Relaxed structures from a DFT study of Mg on Al's site at the threading screw (c-type) dislocation in AlN (P63mc)

They can include metastable forms and reference structures, such as a clean host or a free molecule. Learned potentials proposed many of the starting structures, and made any amorphous part.

The defect in the dipole's cell (Al335MgN336, charge -1), relaxed in r2SCAN:
672
Lattice="17.0646 -18.8737 2.4891 20.2065 18.8737 -2.4891 0 0 9.9566" pbc="T T T"
N 26.643 11.685 -1.417
N 17.378 11.671 -1.333
N 15.845 14.326 -1.326
N 20.459 11.691 -1.207
N 23.552 11.694 -1.236
N 18.912 14.404 -1.107
N 22.007 14.403 -1.052
Al 14.231 9.89 -1.023
Al 26.671 9.879 -0.873
Al 15.802 7.223 -0.821
Al 17.353 9.884 -0.766
Al 15.796 12.542 -0.83
N 20.453 17.109 -0.803
Al 25.119 7.188 -0.745
Al 20.455 9.886 -0.653
Al 23.562 9.887 -0.689
Al 25.118 12.577 -0.675
Al 17.35 4.504 -0.55
Al 18.903 7.19 -0.644
Al 22.013 7.186 -0.617
Al 18.898 12.585 -0.627
Al 22.007 12.584 -0.576
Al 20.458 4.495 -0.458
Al 23.579 4.486 -0.512
Al 17.337 15.276 -0.528
Al 20.45 15.279 -0.396
Al 18.904 1.809 -0.221
Al 22.018 1.803 -0.21
N 4.916 4.506 -0.109
N 31.226 1.879 -0.032
Al 23.526 -0.888 0.127
Al 1.802 0.885 0.084
Al 4.897 0.883 0.088
Al 35.962 0.886 0.125
N 7.981 4.613 0.097
Al 14.12 -0.92 0.205
Al 32.776 0.939 0.245
N 9.334 2.074 0.174
N 32.848 4.532 0.204
Al 26.569 -0.929 0.289
Al 7.94 0.927 0.251
N 9.598 7.204 0.404
Al 15.77 -3.577 0.5
Al 25.078 -3.596 0.532
Al 6.454 3.595 0.481
N 11.156 9.888 0.545
N 11.068 -4.497 0.604
N 11.159 4.503 0.591
N 29.789 -4.502 0.662
Al 29.686 -1.497 0.716
Al 11.063 1.499 0.675
N 29.728 4.517 0.669
Al 12.667 -3.525 0.829
Al 7.979 6.348 0.809
N 12.71 7.203 0.762
Al 26.6 -6.347 0.895
Al 28.071 -3.766 0.944
Al 31.321 3.534 0.889
Al 9.448 3.771 0.884
N 28.189 7.193 0.881
N 14.259 9.899 0.879
N 12.872 1.962 1.043
N 26.633 9.879 1.027
N 7.978 -4.484 1.057
N 31.51 -1.95 1.086
N 26.605 4.488 1.109
N 14.281 4.554 1.101
N 15.817 7.211 1.08
N 17.362 9.901 1.133
N 15.805 12.603 1.065
Al 11.132 -6.282 1.182
N 9.56 -1.737 1.224
Al 11.119 6.304 1.169
N 25.081 7.189 1.15
N 20.451 9.895 1.248
N 23.541 9.897 1.21
N 25.09 12.597 1.227
Al 9.573 -8.989 1.32
Al 29.74 -6.293 1.266
N 4.901 -4.475 1.346
N 28.2 1.738 1.296
N 17.346 4.474 1.35
Al 29.789 6.286 1.282
N 18.902 7.183 1.257
N 21.996 7.182 1.285
Al 12.673 8.999 1.319
N 18.905 12.608 1.272
N 21.997 12.603 1.324
N 20.443 4.472 1.443
N 23.545 4.468 1.393
N 17.348 15.315 1.363
Al 9.564 -3.619 1.514
N 6.429 -1.774 1.528
Al 28.222 8.979 1.467
Al 14.22 11.693 1.471
N 20.448 15.305 1.502
Al 8.016 -6.301 1.553
Al 31.33 -3.664 1.623
N 34.41 -1.745 1.617
N 15.768 1.749 1.586
N 25.061 1.755 1.585
Al 28.218 3.637 1.576
Al 12.704 3.682 1.562
Al 14.237 6.345 1.578
Al 26.662 6.289 1.642
Al 15.787 9.008 1.622
N 3.35 -1.769 1.666
N 18.876 1.769 1.679
N 21.979 1.767 1.691
Al 25.105 8.98 1.719
Al 26.652 11.65 1.666
Al 17.336 11.693 1.744
Al 15.756 14.4 1.724
Al 17.336 6.298 1.817
Al 18.894 8.99 1.801
Al 22.002 8.986 1.836
Al 23.553 11.682 1.842
Al 6.467 -3.61 1.916
Al 15.774 3.608 1.92
Al 20.448 6.291 1.917
Al 23.56 6.286 1.866
Al 20.444 11.687 1.869
N 17.302 -0.929 1.999
N 20.422 -0.926 1.993
N 23.525 -0.938 2.033
N 1.8 0.926 1.984
N 4.902 0.93 1.994
N 35.957 0.936 2.02
Al 25.121 3.593 1.973
Al 18.877 14.388 1.968
Al 21.997 14.38 2.024
Al 3.356 -3.6 2.073
N 14.095 -0.974 2.125
N 26.57 -0.989 2.147
N 7.945 0.941 2.115
Al 18.887 3.601 2.083
Al 22 3.596 2.1
Al 7.882 -0.887 2.225
Al 32.777 -0.929 2.231
Al 10.672 -0.719 2.203
Al 14.136 0.948 2.193
N 32.769 0.981 2.158
N 18.872 -14.374 2.328
N 18.871 -3.611 2.267
N 21.982 -3.618 2.287
Al 4.891 -0.911 2.335
Al 29.292 0.698 2.288
Al 26.477 0.826 2.336
Al 17.316 0.911 2.344
Al 20.431 17.072 2.267
N 15.754 -14.366 2.416
N 20.429 -6.297 2.445
N 15.753 -3.615 2.396
N 25.09 -3.638 2.435
Al 1.796 -0.908 2.371
Al 35.953 -0.903 2.364
Al 20.429 0.909 2.38
Al 23.521 0.904 2.382
N 10.972 0.997 2.434
N 6.474 3.62 2.387
N 17.32 -11.683 2.512
N 20.428 -11.68 2.485
N 18.876 -8.988 2.522
N 17.321 -6.296 2.497
N 23.541 -6.312 2.542
N 29.591 -1.036 2.485
N 23.523 -11.65 2.606
N 15.772 -8.994 2.634
N 21.98 -8.982 2.556
N 14.211 -11.663 2.69
N 25.098 -9.002 2.738
N 14.211 -6.332 2.695
N 12.639 -3.677 2.734
Al 15.743 -1.765 2.735
Al 18.87 -1.78 2.674
Al 21.976 -1.786 2.696
Al 3.351 1.782 2.671
N 9.553 3.696 2.743
N 8.025 6.325 2.709
N 26.642 -6.337 2.793
N 28.17 -3.715 2.803
Al 25.057 -1.8 2.83
Al 6.434 1.785 2.774
Al 34.39 1.774 2.768
N 31.303 3.694 2.791
Al 17.318 -15.292 2.869
Al 20.421 -15.295 2.853
N 12.647 -8.982 2.887
Al 20.428 -4.479 2.922
Al 14.214 -15.287 3.032
Al 18.877 -12.597 3.031
N 11.084 -11.664 2.99
Al 17.329 -4.476 2.974
Al 23.526 -4.491 3.01
Al 9.492 1.85 3.046
Al 4.907 4.484 2.967
Al 15.776 -12.592 3.131
Al 21.97 -12.588 3.081
Al 17.335 -9.896 3.146
Al 20.427 -9.889 3.11
Al 18.882 -7.184 3.076
Al 21.974 -7.181 3.104
N 11.085 -6.297 3.083
Al 28.107 -1.867 3.107
N 11.16 6.278 3.07
Al 23.513 -9.873 3.227
N 9.535 -8.984 3.218
Al 15.793 -7.2 3.197
N 29.778 -6.281 3.167
Al 14.244 -4.534 3.181
Al 7.977 4.522 3.228
Al 32.894 4.543 3.244
N 29.761 6.34 3.18
N 12.711 8.973 3.219
Al 14.233 -9.883 3.326
Al 25.067 -7.203 3.284
Al 26.595 -4.529 3.295
Al 12.728 -1.955 3.321
Al 12.676 -12.575 3.374
N 9.423 -3.723 3.383
Al 31.367 1.965 3.384
N 28.103 3.866 3.388
N 28.193 9 3.366
N 14.264 11.676 3.368
Al 26.634 -9.878 3.477
Al 12.681 -7.196 3.48
N 7.956 -6.327 3.453
N 31.292 -3.518 3.519
N 12.672 3.525 3.46
N 14.251 6.274 3.473
N 26.597 6.357 3.54
Al 9.566 7.193 3.475
N 15.809 8.979 3.52
Al 11.126 -9.89 3.623
Al 28.185 -7.187 3.584
N 25.076 9.003 3.62
Al 11.125 9.89 3.625
N 17.366 11.683 3.64
N 26.634 11.674 3.567
N 15.833 14.388 3.607
Al 11.101 -4.51 3.67
Al 11.075 4.498 3.688
Al 29.756 4.535 3.736
N 17.349 6.27 3.716
N 18.905 8.977 3.7
N 21.997 8.983 3.738
N 23.546 11.702 3.743
Al 9.567 -7.207 3.839
Al 29.698 -4.489 3.759
N 6.427 -3.575 3.826
N 10.963 -1.373 3.802
N 15.787 3.564 3.811
N 20.445 6.274 3.817
N 23.535 6.274 3.768
N 20.456 11.692 3.77
N 29.684 1.317 3.855
N 25.092 3.56 3.884
Al 12.664 7.193 3.851
Al 28.222 7.203 3.943
N 18.91 14.399 3.871
N 22.008 14.405 3.926
N 3.337 -3.572 3.973
N 18.886 3.574 3.981
N 21.984 3.572 3.999
Al 14.227 9.888 3.957
N 7.902 -0.868 4.072
N 32.758 -0.86 4.144
N 14.127 0.868 4.108
Al 26.662 9.876 4.109
Al 15.788 12.581 4.124
Al 7.965 -4.595 4.173
Al 9.286 -2.055 4.207
N 4.878 -0.877 4.234
N 26.434 0.728 4.166
N 17.306 0.878 4.236
Mg 27.872 2.081 4.212
Al 14.2 4.49 4.155
Al 26.639 4.602 4.229
Al 15.778 7.194 4.156
Al 25.089 7.222 4.238
Al 17.34 9.885 4.207
N 20.469 17.107 4.169
Al 31.068 -1.731 4.293
N 1.789 -0.878 4.27
N 35.944 -0.871 4.257
N 20.414 0.878 4.278
N 23.482 0.868 4.279
Al 12.465 1.769 4.267
Al 18.888 7.188 4.332
Al 20.447 9.887 4.324
Al 23.551 9.898 4.29
Al 18.895 12.582 4.35
Al 25.116 12.582 4.303
Al 4.898 -4.503 4.424
Al 17.317 4.495 4.425
Al 21.999 7.189 4.362
Al 22.004 12.587 4.403
Al 17.342 15.27 4.448
Al 20.439 4.497 4.519
Al 23.557 4.49 4.465
N 15.806 -1.821 4.631
N 18.892 -1.811 4.573
N 21.999 -1.819 4.595
Al 34.335 -1.791 4.638
N 3.381 1.809 4.572
Al 15.709 1.805 4.606
Al 20.454 15.277 4.579
N 25.122 -1.853 4.729
Al 3.341 -1.807 4.749
Al 6.429 -1.809 4.664
N 6.518 1.808 4.676
Al 18.86 1.808 4.749
Al 25.056 1.77 4.734
N 34.455 1.836 4.664
N 17.318 -15.257 4.769
N 20.428 -15.262 4.753
N 20.441 -4.501 4.822
Al 21.966 1.807 4.779
N 14.204 -15.247 4.927
N 18.88 -12.577 4.931
N 17.333 -4.504 4.873
N 23.557 -4.518 4.912
N 9.699 1.855 4.904
N 4.94 4.497 4.869
N 15.768 -12.569 5.031
N 21.988 -12.572 4.982
N 17.333 -9.893 5.045
N 20.437 -9.885 5.011
N 18.885 -7.194 4.976
N 21.993 -7.193 5.005
N 28.307 -1.88 4.962
N 23.543 -9.879 5.126
N 15.792 -7.221 5.096
N 14.269 -4.608 5.077
Al 17.35 -0.881 5.072
Al 20.445 -0.885 5.07
Al 23.558 -0.891 5.114
Al 1.818 0.886 5.062
Al 4.934 0.88 5.077
Al 35.992 0.89 5.091
N 8.059 4.513 5.119
N 32.917 4.638 5.141
Al 17.31 -17.089 5.171
N 14.217 -9.867 5.224
N 25.107 -7.211 5.182
N 26.679 -4.535 5.186
N 12.913 -2.07 5.154
Al 14.308 -0.924 5.232
Al 26.732 -0.92 5.223
Al 8.128 0.921 5.18
N 31.567 2.109 5.224
N 12.663 -12.523 5.264
Al 18.892 -3.577 5.347
Al 32.945 0.953 5.278
Al 18.874 -14.395 5.406
N 26.669 -9.891 5.376
N 12.653 -7.194 5.382
Al 21.995 -3.583 5.365
N 9.612 7.192 5.372
Al 15.773 -14.392 5.496
N 11.1 -9.868 5.523
N 28.237 -7.207 5.483
Al 20.437 -6.278 5.524
Al 15.796 -3.592 5.462
Al 25.096 -3.596 5.53
Al 6.478 3.578 5.475
N 11.158 9.879 5.525
Al 17.335 -11.695 5.591
Al 20.427 -11.689 5.563
Al 18.886 -8.985 5.6
Al 21.977 -8.979 5.638
Al 17.344 -6.283 5.571
Al 23.536 -6.286 5.625
N 11.09 -4.496 5.569
N 11.18 4.5 5.582
N 29.729 4.512 5.648
Al 23.514 -11.673 5.694
Al 15.8 -8.998 5.714
N 9.539 -7.192 5.739
N 29.807 -4.507 5.653
Al 11.183 -1.498 5.653
Al 29.79 1.509 5.691
N 12.706 7.189 5.748
Al 14.241 -11.668 5.762
Al 25.081 -8.991 5.817
Al 14.272 -6.343 5.788
Al 9.581 3.527 5.805
Al 8.019 6.292 5.78
N 28.187 7.215 5.847
Al 26.64 -6.3 5.867
Al 12.801 -3.767 5.863
Al 28.199 -3.534 5.868
Al 31.44 3.787 5.927
N 14.262 9.88 5.856
Al 12.685 -8.986 5.965
N 9.374 -1.958 6.02
N 14.269 4.486 6.037
N 26.643 9.904 6.009
N 15.846 12.543 6.026
Al 11.138 -11.663 6.081
Al 11.131 -6.298 6.147
N 7.965 -4.548 6.077
N 26.607 4.556 6.143
N 15.811 7.188 6.052
N 25.076 7.215 6.138
N 17.37 9.875 6.107
N 31.321 -1.735 6.243
N 12.684 1.739 6.204
N 27.988 1.918 6.155
Al 11.116 6.284 6.159
Al 29.776 6.299 6.245
N 18.904 7.177 6.233
N 20.455 9.891 6.226
N 23.543 9.907 6.19
N 25.103 12.609 6.203
Al 9.576 -8.989 6.294
Al 29.737 -6.28 6.257
N 4.9 -4.468 6.324
N 17.346 4.476 6.328
N 21.997 7.184 6.263
Al 12.676 8.987 6.297
N 18.918 12.595 6.252
N 22.006 12.605 6.303
N 20.447 4.472 6.421
N 23.542 4.471 6.366
Al 28.229 8.995 6.444
Al 14.237 11.673 6.437
N 17.384 15.297 6.359
Al 9.543 -3.678 6.539
Al 31.308 -3.606 6.545
N 34.455 -1.773 6.542
N 15.816 1.777 6.51
Al 12.683 3.62 6.493
Al 14.232 6.301 6.532
N 20.471 15.304 6.479
Al 8.01 -6.34 6.554
N 6.478 -1.746 6.561
N 25.086 1.742 6.627
Al 28.169 3.641 6.609
Al 26.661 6.338 6.636
Al 15.788 8.989 6.594
Al 26.676 11.685 6.644
N 3.367 -1.766 6.65
N 18.892 1.771 6.651
N 21.989 1.767 6.679
Al 25.11 9.003 6.702
Al 17.36 11.657 6.722
Al 15.842 14.288 6.725
Al 17.338 6.296 6.795
Al 23.561 6.29 6.843
Al 18.902 8.979 6.779
Al 22.008 8.987 6.815
Al 20.458 11.682 6.848
Al 23.565 11.691 6.82
Al 6.473 -3.604 6.895
Al 15.78 3.611 6.898
Al 25.118 3.595 6.944
Al 20.451 6.289 6.896
Al 18.912 14.374 6.949
N 17.346 -0.928 6.978
N 20.448 -0.925 6.972
N 23.564 -0.938 7.01
N 1.827 0.926 6.962
N 4.946 0.932 6.972
N 36.001 0.936 6.996
Al 22.017 14.38 7.003
N 17.334 -17.058 7.07
Al 3.36 -3.598 7.055
N 14.302 -0.939 7.097
N 32.971 0.946 7.137
N 8.153 0.977 7.1
Al 18.893 3.602 7.057
Al 22.006 3.597 7.081
N 18.887 -3.611 7.247
N 26.768 -0.997 7.156
Al 8.11 -0.945 7.169
Al 32.997 -0.878 7.237
Al 30.213 -0.711 7.226
Al 11.577 0.718 7.184
Al 14.366 0.888 7.207
Al 26.744 0.936 7.212
N 18.886 -14.374 7.307
N 21.998 -3.618 7.265
Al 1.815 -0.907 7.349
Al 4.929 -0.909 7.317
Al 35.989 -0.905 7.336
Al 17.354 0.913 7.319
Al 20.474 17.069 7.252
N 15.774 -14.358 7.396
N 20.438 -6.299 7.424
N 15.777 -3.617 7.368
N 25.114 -3.633 7.424
N 11.274 -0.998 7.415
Al 20.446 0.909 7.359
Al 23.556 0.904 7.359
N 6.495 3.617 7.371
N 17.331 -11.679 7.491
N 20.44 -11.684 7.464
N 18.884 -8.989 7.5
N 21.991 -8.99 7.537
N 17.331 -6.298 7.472
N 23.55 -6.309 7.524
N 29.956 1 7.454
N 23.548 -11.681 7.59
N 15.782 -8.983 7.613
Al 3.378 1.782 7.646
N 14.233 -11.63 7.663
N 25.105 -9.009 7.714
N 14.228 -6.319 7.688
N 12.696 -3.692 7.723
Al 18.897 -1.781 7.656
Al 22.003 -1.785 7.67
Al 6.505 1.767 7.71
N 9.61 3.679 7.71
N 8.038 6.334 7.672
Al 17.331 -15.291 7.848
Al 20.436 -15.296 7.83
N 26.66 -6.347 7.757
N 28.232 -3.694 7.772
Al 15.815 -1.783 7.756
Al 25.13 -1.777 7.754
Al 34.468 1.795 7.789
N 31.347 3.719 7.786
N 12.652 -8.971 7.866
Al 17.343 -4.482 7.949
Al 20.44 -4.48 7.9
Al 4.918 4.477 7.948
Al 14.229 -15.269 7.994
Al 18.885 -12.597 8.01
N 11.095 -11.65 7.985
N 11.09 -6.271 8.048
Al 23.541 -4.485 7.991
Al 12.756 -1.848 8.028
Al 15.786 -12.582 8.106
Al 21.982 -12.598 8.062
Al 17.341 -9.893 8.125
Al 20.433 -9.892 8.089
Al 18.889 -7.185 8.054
Al 21.982 -7.185 8.083
Al 31.41 1.866 8.068
N 11.164 6.299 8.061
N 29.742 6.294 8.145
Al 23.526 -9.891 8.203
N 9.54 -8.962 8.196
Al 15.804 -7.194 8.185
N 29.784 -6.304 8.159
Al 14.273 -4.518 8.209
Al 26.628 -4.54 8.225
Al 8.005 4.535 8.157
N 12.713 8.984 8.196
Al 14.244 -9.863 8.306
Al 25.077 -7.207 8.254
Al 28.144 -1.958 8.335
Al 9.521 1.957 8.298
Al 32.92 4.532 8.272
N 28.196 8.985 8.345
N 14.269 11.673 8.339
Al 12.714 -12.517 8.363
N 7.997 -6.268 8.45
N 31.451 -3.724 8.418
N 9.575 -3.521 8.437
N 12.825 3.725 8.363
N 14.292 6.329 8.433
Al 26.636 -9.891 8.453
Al 12.685 -7.185 8.454
N 28.216 3.542 8.521
N 26.646 6.284 8.531
Al 9.567 7.197 8.458
N 15.821 8.995 8.496
Al 11.127 -9.874 8.605
Al 28.189 -7.196 8.568
Al 11.146 4.512 8.648
N 25.094 8.985 8.6
Al 11.123 9.886 8.603
Al 11.173 -4.494 8.667
Al 29.773 -4.504 8.717
Al 29.819 4.501 8.737
N 17.363 6.279 8.698
N 23.549 6.268 8.743
N 18.915 8.975 8.68
N 22.004 8.98 8.715
Al 9.584 -7.186 8.83
N 6.459 -3.56 8.786
N 29.911 -1.382 8.819
N 11.285 1.374 8.781
N 15.82 3.578 8.808
N 25.1 3.558 8.838
N 20.457 6.272 8.796
Al 12.681 7.207 8.818
Al 28.234 7.187 8.939
N 3.36 -3.57 8.953
N 18.909 3.574 8.957
N 22.005 3.571 8.98
Al 8.047 -4.486 9.131
N 8.118 -0.864 9.084
N 32.981 -0.867 9.086
N 26.743 0.849 9.141
N 14.345 0.87 9.054
Al 31.591 -2.044 9.23
Al 9.781 -1.766 9.243
N 1.822 -0.878 9.247
N 4.937 -0.875 9.21
N 36.005 -0.873 9.236
N 17.367 0.879 9.218
Al 12.961 2.057 9.188
Al 26.685 4.489 9.195
Al 14.282 4.596 9.154
N 20.453 0.878 9.258
N 23.565 0.869 9.252
Al 28.384 1.777 9.311
Al 4.93 -4.492 9.399
N 3.355 1.812 9.545
Al 6.536 -1.802 9.581
N 18.866 -1.808 9.556
N 21.978 -1.816 9.569
N 25.063 -1.834 9.649
N 6.441 1.824 9.605
Al 15.817 1.811 9.647
Al 25.173 1.791 9.633
N 17.33 -15.256 9.748
N 20.441 -15.262 9.73
Al 3.382 -1.805 9.72
N 15.73 -1.806 9.658
Al 34.45 -1.803 9.677
N 34.391 1.82 9.688
N 20.427 -4.499 9.8
N 14.222 -15.242 9.899
N 18.882 -12.574 9.91
N 17.308 -4.496 9.851
N 23.538 -4.515 9.89
N 12.548 -1.852 9.886
N 15.771 -12.561 10.007
N 21.991 -12.578 9.962
N 17.325 -9.882 10.025
N 20.433 -9.885 9.989
N 18.874 -7.189 9.955
N 21.983 -7.194 9.982
Al 20.429 -0.884 10.049
N 23.536 -9.886 10.1
N 15.766 -7.191 10.081
N 26.605 -4.623 10.12
N 14.19 -4.51 10.099
Al 17.314 -0.878 10.061
Al 17.338 -17.088 10.152
N 14.212 -9.863 10.205
N 25.084 -7.236 10.153
N 27.962 -2.083 10.166
N 12.672 -12.533 10.261
Al 18.876 -3.576 10.324
Al 21.98 -3.581 10.343
Al 18.883 -14.393 10.384
N 26.666 -9.891 10.355
N 12.638 -7.188 10.352
Al 15.784 -14.383 10.47
Al 20.429 -11.689 10.541
N 11.093 -9.875 10.502
N 28.223 -7.21 10.47
Al 20.429 -6.276 10.502
Al 17.335 -11.688 10.569
Al 18.882 -8.982 10.579
Al 21.974 -8.98 10.613
Al 17.332 -6.275 10.554
Al 23.526 -6.289 10.598
Al 23.518 -11.676 10.664
Al 15.789 -8.981 10.694
N 9.541 -7.188 10.726
Al 14.245 -11.664 10.751
Al 25.07 -9.004 10.794
Al 14.23 -6.29 10.76
Al 12.678 -8.98 10.943
Al 11.127 -11.678 11.05
N 17.31 -17.06 12.053
